Relaxed surfaces of SbNa2Li (F-43m)

Miller indices refer to the conventional cell with roughly a = 7.1 Å. A slab's termination, or an adsorbate's site, needn't be the most stable one. Unless it was free, the lattice is the bulk crystal's, which may come from another functional.

A (111) slab (8 Li, 16 Na and 8 Sb atoms), relaxed in r2SCAN+rVV10 with the first 14 atoms held:
32
Lattice="5.042 0 0 0 8.733 0 0 0 31.2871" pbc="T T F"
Na 0 0 12.556
Na 2.521 4.367 12.556
Sb 0 2.911 13.585
Sb 2.521 7.278 13.585
Li 2.521 1.456 14.614
Li 0 5.822 14.614
Na 0 0 15.644
Na 2.521 4.367 15.644
Na 0 2.911 16.673
Na 2.521 7.278 16.673
Sb 2.521 1.456 17.702
Sb 0 5.822 17.702
Li 0 0 18.731
Li 2.521 4.367 18.731
Na 0 2.98 7.976
Na 2.521 1.056 8.242
Na 0 6.129 8.261
Sb 2.521 4.313 9.37
Sb 0 0.109 9.546
Li 2.521 7.256 10.228
Li 0 2.892 10.715
Na 2.521 1.404 11.418
Na 0 5.872 11.462
Na 0 3.042 19.677
Na 2.521 7.145 19.695
Na 2.521 1.403 20.725
Na 0 5.914 21.167
Sb 2.521 4.312 21.774
Sb 0 0.12 22.08
Li 0 3.091 22.494
Li 2.521 7.117 22.731
Na 2.521 1.529 23.632

A (110) slab (6 Li, 12 Na and 6 Sb atoms), relaxed in r2SCAN+rVV10:
24
Lattice="5.042 0 0 0 7.1305 0 0 0 27.425" pbc="T T F"
Na 2.521 0.449 5.5
Sb 0 6.889 7.088
Na 0 3.133 7.546
Li 2.521 5.354 7.607
Na 2.521 0.707 8.955
Sb 2.521 3.64 9.802
Na 0 5.554 9.89
Li 0 1.983 10.299
Li 2.521 5.662 12.19
Na 2.521 1.898 12.3
Sb 0 0.124 12.508
Na 0 3.826 12.667
Na 2.521 0.261 14.758
Sb 2.521 3.69 14.917
Na 0 5.463 15.125
Li 0 2.097 15.235
Li 2.521 5.548 17.126
Na 2.521 1.989 17.535
Sb 0 0.075 17.623
Na 0 4.273 18.47
Li 0 1.788 19.818
Na 2.521 6.698 19.879
Sb 2.521 3.324 20.337
Na 0 4.014 21.925

A (111) slab (4 Li, 8 Na and 4 Sb atoms), relaxed in r2SCAN+rVV10 with the first 6 atoms held:
16
Lattice="5.042 0 0 -2.521 4.3665 0 0 0 30.2579" pbc="T T F"
Sb 0 2.911 12.556
Li 2.521 1.456 13.585
Na 0 0 14.614
Na 0 2.911 15.644
Sb 2.521 1.456 16.673
Li 0 0 17.702
Na 2.521 1.456 6.939
Sb 0 0 8.318
Li 0 2.911 8.662
Na 2.521 1.456 10.143
Na 0 0 11.429
Na 0 2.911 18.522
Na 2.521 1.456 19.83
Sb 0 0 21.18
Li 0 2.911 21.563
Na 2.521 1.456 22.963

A (331) slab (7 Li, 14 Na and 7 Sb atoms), relaxed in r2SCAN+rVV10 with the first 10 atoms held:
28
Lattice="5.042 0 0 2.521 10.9888 0 0 0 25.862" pbc="T T F"
Sb 5.042 8.097 11.091
Li 2.521 6.362 11.5
Na 5.042 4.627 11.909
Na 2.521 2.892 12.318
Sb 5.042 1.157 12.726
Li 5.042 10.41 13.135
Na 2.521 8.675 13.544
Na 5.042 6.94 13.953
Sb 2.521 5.205 14.362
Li 5.042 3.47 14.771
Na 2.521 2.172 7.141
Li 5.042 10.132 7.367
Sb 5.042 0.113 7.797
Na 2.521 7.942 8.737
Na 5.042 5.675 8.929
Li 5.042 2.517 9.459
Sb 2.521 4.147 9.563
Na 2.521 0.664 10.017
Na 2.521 9.966 10.7
Na 2.521 2.113 15.246
Na 2.521 10.934 15.525
Li 2.521 7.459 16.181
Sb 5.042 8.95 16.467
Na 5.042 5.493 16.725
Sb 5.042 2.13 17.626
Li 2.521 0.601 17.705
Na 2.521 9.824 18.351
Na 2.521 3.516 18.548

A (100) slab (8 Li, 16 Na and 8 Sb atoms), relaxed in r2SCAN+rVV10 with the first 12 atoms held:
32
Lattice="5.042 0 0 0 10.084 0 0 0 29.081" pbc="T T F"
Na 0 0 12.758
Sb 2.521 2.521 12.758
Na 0 5.042 12.758
Sb 2.521 7.563 12.758
Li 2.521 0 14.54
Na 0 2.521 14.54
Li 2.521 5.042 14.54
Na 0 7.563 14.54
Sb 0 0 16.323
Na 2.521 2.521 16.323
Sb 0 5.042 16.323
Na 2.521 7.563 16.323
Na 0 7.673 7.293
Li 2.521 4.852 7.962
Na 2.521 1.217 8.09
Sb 0 5.15 8.976
Sb 0 9.943 9.221
Na 2.521 7.745 9.439
Li 0 2.476 10.603
Na 2.521 4.893 10.906
Na 2.521 0.136 11.013
Li 0 7.57 11.005
Na 2.521 0.002 17.98
Li 0 2.717 18.134
Li 0 7.383 18.119
Na 2.521 5.046 18.494
Na 0 10.08 19.58
Sb 2.521 2.334 19.946
Sb 2.521 7.754 19.934
Li 2.521 10.079 21.229
Na 0 3.117 21.336
Na 0 6.948 21.313
